Relaxed structures from a DFT study of interstitial Fe at the 30° Shockley partial in Si (Fd-3m)

They can include metastable forms and reference structures, such as a clean host or a free molecule. Learned potentials proposed many of the starting structures, and made any amorphous part.

The defect in the dipole's cell (FeSi576, charge +2, net moment 3 μB), relaxed in r2SCAN:
577
Lattice="20.5541 -18.8822 0.9265 19.5229 18.8822 -0.7957 0 0 15.3992" pbc="T T T"
Si 11.991 9.028 -0.319
Si 27.563 9.824 -0.265
Si 16.497 5.887 -0.152
Si 25.383 6.67 -0.176
Si 25.359 9.02 -0.186
Si 14.231 9.807 -0.203
Si 14.257 12.175 -0.182
Si 16.548 3.53 -0.086
Si 23.22 3.528 -0.077
Si 23.172 5.882 -0.125
Si 18.723 6.665 -0.124
Si 18.704 9.022 -0.14
Si 20.927 9.804 -0.136
Si 20.937 12.162 -0.107
Si 16.499 12.95 -0.117
Si 23.156 12.948 -0.134
Si 23.193 15.305 -0.066
Si 21.013 2.739 -0.049
Si 16.559 15.31 -0.04
Si 18.8 16.104 -0.019
Si 12.376 -0.409 0.14
Si 18.912 -0.398 0.081
Si 14.549 0.39 0.068
Si 21.117 0.384 0.061
Si 12.42 -2.777 0.265
Si 25.759 -2.748 0.252
Si 28.088 -6.661 0.402
Si 10.285 -6.031 0.433
Si 10.281 -3.723 0.435
Si 30.327 -3.449 0.441
Si 30.323 -5.84 0.503
Si 8.046 -6.726 0.555
Si 5.875 -2.772 0.668
Si 32.595 -2.721 0.828
Si 5.952 -0.391 0.846
Si 3.786 0.41 0.941
Si 39.551 -0.411 1.069
Si 37.359 0.395 1.122
Si 4.065 2.764 1.165
Si 6.332 3.531 1.243
Si 32.814 -0.378 1.283
Si 6.378 5.896 1.32
Si 33.186 3.607 1.389
Si 33.163 5.957 1.458
Si 8.627 6.648 1.519
Si 28.705 6.717 1.608
Si 28.683 9.057 1.634
Si 10.875 9.839 1.578
Si 9.183 -0.622 1.715
Si 10.947 2.695 1.68
Si 30.905 2.879 1.673
Si 13.134 5.879 1.679
Si 26.505 5.898 1.74
Si 15.355 9.028 1.735
Si 24.25 9.798 1.748
Si 24.336 2.74 1.848
Si 13.171 3.516 1.761
Si 26.533 3.544 1.769
Si 19.84 5.879 1.81
Si 15.365 6.666 1.758
Si 22.058 6.662 1.8
Si 22.035 9.016 1.786
Si 17.587 9.806 1.782
Si 24.251 12.148 1.773
Si 17.605 12.167 1.811
Si 19.834 12.951 1.826
Si 28.831 -0.382 1.937
Si 24.476 0.386 1.937
Si 17.676 2.743 1.862
Si 19.894 3.524 1.867
Si 19.887 15.309 1.901
Si 22.111 16.106 1.881
Si 15.594 -0.399 2.042
Si 22.269 -0.403 1.976
Si 11.243 0.369 2.037
Si 17.8 0.39 2.004
Si 17.967 -16.119 2.098
Si 20.192 -15.32 2.079
Si 20.177 -3.535 2.113
Si 15.724 -2.753 2.128
Si 22.395 -2.756 2.118
Si 20.246 -12.962 2.153
Si 15.847 -12.152 2.213
Si 22.474 -12.178 2.169
Si 15.828 -9.803 2.23
Si 22.49 -9.818 2.199
Si 18.044 -9.024 2.195
Si 24.722 -9.04 2.245
Si 18.017 -6.67 2.181
Si 24.71 -6.677 2.223
Si 13.57 -5.903 2.243
Si 20.235 -5.89 2.171
Si 13.525 -3.55 2.192
Si 26.903 -3.527 2.218
Si 11.377 -9.055 2.334
Si 26.942 -5.891 2.301
Si 9.167 -2.882 2.326
Si 29.13 -2.708 2.299
Si 30.888 0.618 2.275
Si 29.201 -9.852 2.402
Si 11.372 -6.717 2.37
Si 31.45 -6.661 2.462
Si 6.939 -5.956 2.498
Si 6.959 -3.617 2.545
Si 33.698 -5.908 2.66
Si 33.743 -3.542 2.736
Si 7.254 0.368 2.696
Si 36.009 -2.774 2.816
Si 2.716 -0.407 2.858
Si 0.525 0.398 2.913
Si 36.287 -0.416 3.041
Si 34.115 0.376 3.133
Si 7.477 2.707 3.151
Si 34.223 2.753 3.303
Fe 31.985 4.393 3.361
Si 32.051 6.768 3.437
Si 9.747 3.434 3.536
Si 9.752 5.825 3.477
Si 11.991 9.029 3.531
Si 29.683 3.693 3.586
Si 29.776 6.013 3.552
Si 11.987 6.648 3.578
Si 14.229 9.812 3.649
Si 27.577 9.811 3.586
Si 14.314 2.736 3.728
Si 27.572 2.719 3.706
Si 16.492 5.883 3.699
Si 23.18 5.881 3.722
Si 18.718 6.663 3.726
Si 25.391 6.674 3.672
Si 18.703 9.021 3.709
Si 25.364 9.024 3.663
Si 20.927 9.805 3.713
Si 14.251 12.181 3.673
Si 20.943 12.163 3.741
Si 23.164 12.95 3.713
Si 16.493 12.952 3.738
Si 27.69 0.364 3.84
Si 21.022 2.74 3.801
Si 16.541 3.524 3.767
Si 23.231 3.526 3.775
Si 16.547 15.312 3.817
Si 23.214 15.308 3.778
Si 18.786 16.104 3.838
Si 18.953 -0.397 3.919
Si 25.51 -0.413 3.913
Si 14.436 0.386 3.949
Si 21.159 0.386 3.899
Si 21.277 -16.117 3.999
Si 16.898 -15.305 4.047
Si 23.518 -15.322 4.022
Si 19.056 -2.751 4.028
Si 12.223 -0.427 4.047
Si 16.935 -12.953 4.118
Si 23.579 -12.962 4.098
Si 19.152 -12.169 4.089
Si 19.15 -9.812 4.117
Si 21.374 -9.033 4.121
Si 21.351 -6.676 4.105
Si 16.904 -5.892 4.107
Si 23.577 -5.902 4.133
Si 16.847 -3.538 4.053
Si 23.521 -3.546 4.066
Si 12.413 -2.773 4.123
Si 25.742 -2.757 4.107
Si 25.82 -12.187 4.162
Si 12.5 -9.788 4.24
Si 25.845 -9.819 4.184
Si 14.723 -9.026 4.166
Si 14.691 -6.675 4.157
Si 28.085 -9.041 4.3
Si 28.092 -6.661 4.252
Si 10.241 -5.912 4.292
Si 30.331 -5.844 4.349
Si 10.222 -3.551 4.299
Si 30.344 -3.456 4.287
Si 8.043 -6.724 4.407
Si 5.916 -2.791 4.51
Si 6.131 -0.429 4.633
Si 32.627 -2.742 4.659
Si 3.923 0.392 4.744
Si 30.934 0.607 4.725
Si 32.983 -0.411 5.033
Si 39.492 -0.41 4.957
Si 37.298 0.394 5.025
Si 4.084 2.756 5.004
Si 6.346 3.521 5.076
Si 6.386 5.889 5.161
Si 33.159 3.613 5.293
Si 30.914 2.854 5.388
Si 33.159 5.976 5.36
Si 8.631 6.646 5.364
Si 10.874 9.84 5.429
Si 10.92 2.682 5.545
Si 13.125 5.869 5.533
Si 28.7 6.72 5.522
Si 28.682 9.058 5.506
Si 13.156 3.501 5.616
Si 26.531 3.545 5.65
Si 26.5 5.897 5.593
Si 15.359 6.659 5.608
Si 22.059 6.662 5.646
Si 15.353 9.022 5.583
Si 22.034 9.015 5.634
Si 17.587 9.802 5.63
Si 24.249 9.796 5.598
Si 24.247 12.145 5.627
Si 28.984 -0.362 5.701
Si 17.681 2.744 5.708
Si 24.333 2.739 5.712
Si 19.897 3.525 5.714
Si 19.842 5.88 5.656
Si 17.609 12.163 5.657
Si 19.838 12.949 5.673
Si 19.894 15.307 5.743
Si 22.121 16.106 5.721
Si 15.629 -0.4 5.846
Si 17.826 0.391 5.825
Si 24.441 0.386 5.836
Si 20.186 -15.319 5.937
Si 22.243 -0.404 5.856
Si 17.96 -16.119 5.959
Si 20.243 -12.961 6.01
Si 22.471 -12.173 6.024
Si 18.044 -9.023 6.047
Si 18.015 -6.67 6.036
Si 20.233 -5.892 6.024
Si 13.531 -3.553 6.041
Si 20.174 -3.537 5.966
Si 15.73 -2.754 5.971
Si 22.391 -2.757 5.972
Si 11.087 0.35 5.987
Si 15.848 -12.149 6.052
Si 15.827 -9.8 6.086
Si 22.49 -9.813 6.05
Si 24.724 -9.034 6.097
Si 24.716 -6.67 6.073
Si 13.576 -5.906 6.088
Si 26.951 -5.881 6.148
Si 26.917 -3.513 6.065
Si 29.156 -2.695 6.136
Si 11.38 -9.063 6.185
Si 11.377 -6.724 6.172
Si 29.202 -9.853 6.251
Si 31.445 -6.659 6.316
Si 9.141 -2.871 6.304
Si 6.933 -5.958 6.353
Si 6.941 -3.621 6.423
Si 33.69 -5.902 6.519
Si 33.731 -3.534 6.604
Si 7.088 0.396 6.648
Si 35.993 -2.771 6.676
Si 2.779 -0.407 6.655
Si 0.584 0.397 6.723
Si 36.157 -0.407 6.937
Si 9.139 -0.619 6.958
Si 33.944 0.403 7.049
Si 7.447 2.725 7.021
Si 34.173 2.76 7.196
Si 9.745 5.83 7.331
Si 32.02 6.726 7.292
Si 9.731 3.443 7.393
Si 29.846 3.557 7.395
Si 29.827 5.912 7.403
Si 11.983 6.649 7.428
Si 11.991 9.028 7.38
Si 27.563 9.824 7.437
Si 16.497 5.887 7.547
Si 25.382 6.668 7.524
Si 25.359 9.018 7.514
Si 14.231 9.807 7.496
Si 14.258 12.174 7.518
Si 27.847 0.416 7.638
Si 14.328 2.737 7.574
Si 27.659 2.761 7.559
Si 16.549 3.531 7.615
Si 23.222 3.528 7.63
Si 23.171 5.881 7.573
Si 18.723 6.665 7.575
Si 18.704 9.022 7.559
Si 20.928 9.804 7.564
Si 20.937 12.161 7.592
Si 16.499 12.948 7.582
Si 23.156 12.948 7.565
Si 23.192 15.305 7.633
Si 25.634 -0.399 7.733
Si 21.014 2.738 7.653
Si 16.56 15.308 7.659
Si 18.8 16.103 7.681
Si 21.292 -16.117 7.843
Si 12.376 -0.41 7.84
Si 18.912 -0.398 7.782
Si 14.549 0.389 7.767
Si 21.117 0.384 7.762
Si 16.869 -15.315 7.899
Si 23.53 -15.324 7.862
Si 23.585 -12.964 7.943
Si 19.138 -12.173 7.941
Si 16.839 -3.536 7.906
Si 23.532 -3.537 7.914
Si 19.048 -2.752 7.88
Si 16.915 -12.957 7.972
Si 25.826 -12.193 8.007
Si 19.149 -9.815 7.968
Si 25.847 -9.824 8.032
Si 14.71 -9.03 8.02
Si 21.373 -9.032 7.972
Si 14.683 -6.679 8.011
Si 21.356 -6.674 7.955
Si 16.894 -5.89 7.96
Si 23.583 -5.895 7.982
Si 12.42 -2.777 7.966
Si 25.758 -2.749 7.953
Si 12.495 -9.811 8.101
Si 28.085 -9.042 8.149
Si 28.088 -6.661 8.103
Si 10.285 -6.033 8.136
Si 10.281 -3.724 8.134
Si 30.328 -3.448 8.145
Si 30.323 -5.839 8.203
Si 8.045 -6.726 8.253
Si 5.875 -2.772 8.368
Si 32.598 -2.723 8.529
Si 5.952 -0.392 8.545
Si 3.786 0.41 8.64
Si 39.553 -0.411 8.768
Si 37.361 0.393 8.823
Si 4.064 2.764 8.865
Si 6.332 3.531 8.943
Si 32.817 -0.384 8.988
Si 6.378 5.895 9.02
Si 33.109 3.612 9.14
Si 33.138 5.95 9.187
Si 8.627 6.648 9.218
Si 28.694 6.722 9.321
Si 28.686 9.06 9.334
Si 10.875 9.839 9.278
Si 9.184 -0.623 9.414
Si 10.947 2.695 9.379
Si 30.905 2.87 9.36
Si 13.134 5.879 9.379
Si 26.501 5.895 9.439
Si 15.355 9.029 9.435
Si 24.251 9.797 9.449
Si 13.171 3.516 9.461
Si 26.546 3.543 9.489
Si 19.841 5.88 9.509
Si 15.365 6.666 9.457
Si 22.059 6.662 9.5
Si 22.035 9.015 9.486
Si 17.587 9.806 9.481
Si 24.252 12.147 9.473
Si 17.606 12.166 9.51
Si 19.834 12.95 9.526
Si 28.829 -0.383 9.645
Si 24.477 0.388 9.64
Si 17.677 2.743 9.562
Si 24.348 2.742 9.552
Si 19.896 3.524 9.569
Si 19.887 15.308 9.6
Si 22.111 16.106 9.58
Si 15.594 -0.399 9.741
Si 22.271 -0.402 9.677
Si 11.243 0.369 9.737
Si 17.8 0.39 9.704
Si 17.966 -16.12 9.8
Si 20.19 -15.32 9.779
Si 20.178 -3.535 9.813
Si 15.724 -2.753 9.829
Si 22.396 -2.755 9.818
Si 20.244 -12.962 9.856
Si 15.826 -12.154 9.91
Si 22.473 -12.179 9.87
Si 15.825 -9.805 9.934
Si 22.489 -9.818 9.899
Si 18.041 -9.025 9.896
Si 24.721 -9.041 9.945
Si 18.017 -6.671 9.882
Si 24.709 -6.678 9.923
Si 13.57 -5.903 9.944
Si 20.235 -5.89 9.871
Si 13.525 -3.55 9.892
Si 26.902 -3.529 9.919
Si 26.941 -5.892 10.001
Si 9.167 -2.883 10.026
Si 29.125 -2.709 10
Si 30.889 0.61 9.966
Si 29.201 -9.852 10.102
Si 11.385 -9.06 10.052
Si 11.374 -6.722 10.072
Si 31.45 -6.662 10.161
Si 6.94 -5.956 10.197
Si 6.959 -3.617 10.244
Si 33.699 -5.911 10.36
Si 33.745 -3.547 10.436
Si 7.254 0.367 10.395
Si 36.012 -2.779 10.516
Si 2.716 -0.408 10.558
Si 0.525 0.397 10.613
Si 36.29 -0.425 10.739
Si 34.125 0.376 10.833
Si 7.477 2.707 10.851
Si 34.204 2.757 11.004
Si 32.027 6.72 11.129
Si 9.746 3.434 11.236
Si 9.752 5.825 11.177
Si 29.789 6.024 11.25
Si 11.991 9.029 11.231
Si 29.787 3.716 11.251
Si 11.987 6.648 11.277
Si 14.229 9.811 11.349
Si 27.579 9.813 11.285
Si 14.314 2.736 11.427
Si 27.651 2.765 11.414
Si 16.492 5.883 11.398
Si 23.18 5.881 11.423
Si 18.719 6.663 11.426
Si 25.39 6.673 11.372
Si 18.704 9.022 11.409
Si 25.366 9.024 11.363
Si 20.927 9.805 11.413
Si 14.251 12.181 11.374
Si 20.943 12.163 11.44
Si 16.493 12.95 11.438
Si 23.165 12.949 11.413
Si 27.694 0.398 11.54
Si 21.027 2.741 11.501
Si 16.54 3.525 11.466
Si 23.237 3.526 11.477
Si 16.548 15.309 11.517
Si 23.214 15.308 11.478
Si 18.787 16.103 11.537
Si 18.954 -0.396 11.619
Si 25.522 -0.402 11.613
Si 14.436 0.386 11.649
Si 21.16 0.387 11.599
Si 21.275 -16.117 11.699
Si 16.885 -15.314 11.746
Si 23.517 -15.322 11.722
Si 19.057 -2.75 11.728
Si 12.223 -0.427 11.746
Si 16.921 -12.958 11.815
Si 23.578 -12.962 11.798
Si 19.14 -12.172 11.788
Si 19.148 -9.814 11.817
Si 21.372 -9.034 11.82
Si 21.351 -6.676 11.805
Si 16.904 -5.891 11.807
Si 23.577 -5.899 11.833
Si 16.848 -3.538 11.753
Si 23.524 -3.543 11.766
Si 12.413 -2.773 11.823
Si 25.744 -2.749 11.806
Si 25.82 -12.187 11.862
Si 12.51 -9.83 11.945
Si 25.845 -9.82 11.884
Si 14.714 -9.026 11.867
Si 14.693 -6.677 11.857
Si 28.084 -9.041 11.999
Si 28.092 -6.662 11.951
Si 10.242 -5.912 11.993
Si 30.33 -5.845 12.048
Si 10.222 -3.552 11.999
Si 30.342 -3.458 11.986
Si 8.043 -6.723 12.106
Si 5.916 -2.792 12.21
Si 6.131 -0.43 12.333
Si 32.626 -2.745 12.355
Si 3.923 0.392 12.444
Si 30.934 0.605 12.423
Si 32.982 -0.417 12.724
Si 39.493 -0.411 12.657
Si 37.299 0.392 12.723
Si 4.084 2.755 12.704
Si 6.346 3.52 12.776
Si 33.125 3.618 12.935
Si 6.386 5.889 12.861
Si 33.145 5.954 13.027
Si 30.933 2.858 13.078
Si 8.631 6.646 13.063
Si 10.874 9.84 13.129
Si 10.92 2.682 13.244
Si 13.125 5.869 13.232
Si 28.694 6.725 13.207
Si 28.687 9.061 13.205
Si 13.156 3.501 13.315
Si 26.547 3.546 13.34
Si 26.499 5.898 13.295
Si 15.359 6.659 13.308
Si 22.06 6.662 13.346
Si 15.353 9.022 13.283
Si 22.034 9.015 13.334
Si 17.587 9.802 13.331
Si 24.249 9.796 13.297
Si 24.247 12.145 13.327
Si 28.985 -0.365 13.391
Si 17.681 2.744 13.407
Si 24.347 2.743 13.412
Si 19.897 3.525 13.413
Si 19.843 5.881 13.357
Si 17.609 12.162 13.358
Si 19.838 12.949 13.372
Si 19.895 15.307 13.443
Si 22.121 16.106 13.42
Si 15.629 -0.4 13.546
Si 17.826 0.392 13.524
Si 24.443 0.389 13.533
Si 20.182 -15.319 13.638
Si 22.246 -0.403 13.556
Si 17.955 -16.121 13.656
Si 20.24 -12.961 13.706
Si 22.469 -12.174 13.722
Si 22.489 -9.814 13.749
Si 18.042 -9.024 13.746
Si 18.015 -6.671 13.735
Si 20.233 -5.891 13.724
Si 13.531 -3.554 13.741
Si 20.175 -3.536 13.666
Si 15.729 -2.754 13.67
Si 22.392 -2.756 13.672
Si 11.087 0.35 13.686
Si 15.83 -12.151 13.752
Si 15.826 -9.803 13.781
Si 24.723 -9.035 13.796
Si 24.716 -6.671 13.772
Si 13.575 -5.906 13.786
Si 26.95 -5.882 13.847
Si 26.917 -3.514 13.763
Si 29.153 -2.696 13.833
Si 11.387 -9.065 13.873
Si 11.378 -6.728 13.872
Si 29.202 -9.854 13.95
Si 31.445 -6.66 14.015
Si 9.141 -2.871 14.003
Si 6.933 -5.959 14.053
Si 6.941 -3.621 14.124
Si 33.69 -5.902 14.219
Si 33.73 -3.533 14.302
Si 7.088 0.396 14.348
Si 35.993 -2.773 14.375
Si 2.778 -0.407 14.355
Si 0.584 0.397 14.423
Si 36.157 -0.41 14.635
Si 9.139 -0.619 14.658
Si 33.943 0.394 14.738
Si 7.447 2.725 14.721
Si 34.169 2.75 14.815
Si 9.745 5.83 15.031
Si 32.026 6.721 14.969
Si 9.731 3.443 15.092
Si 29.862 3.557 15.087
Si 29.831 5.913 15.087
Si 11.983 6.649 15.128
Si 27.85 0.415 15.33
Si 14.328 2.737 15.273
Si 27.67 2.76 15.257
Si 25.635 -0.398 15.43
Si 21.291 -16.117 15.541
Si 16.865 -15.317 15.602
Si 23.53 -15.324 15.562
Si 23.584 -12.964 15.641
Si 19.138 -12.174 15.639
Si 16.839 -3.536 15.605
Si 23.532 -3.536 15.613
Si 19.048 -2.752 15.579
Si 16.915 -12.958 15.663
Si 25.826 -12.193 15.706
Si 19.149 -9.815 15.666
Si 25.847 -9.824 15.731
Si 14.711 -9.03 15.715
Si 21.373 -9.032 15.671
Si 14.683 -6.68 15.709
Si 21.356 -6.674 15.654
Si 16.894 -5.89 15.658
Si 23.583 -5.895 15.681
Si 12.497 -9.815 15.792
Si 28.085 -9.042 15.848
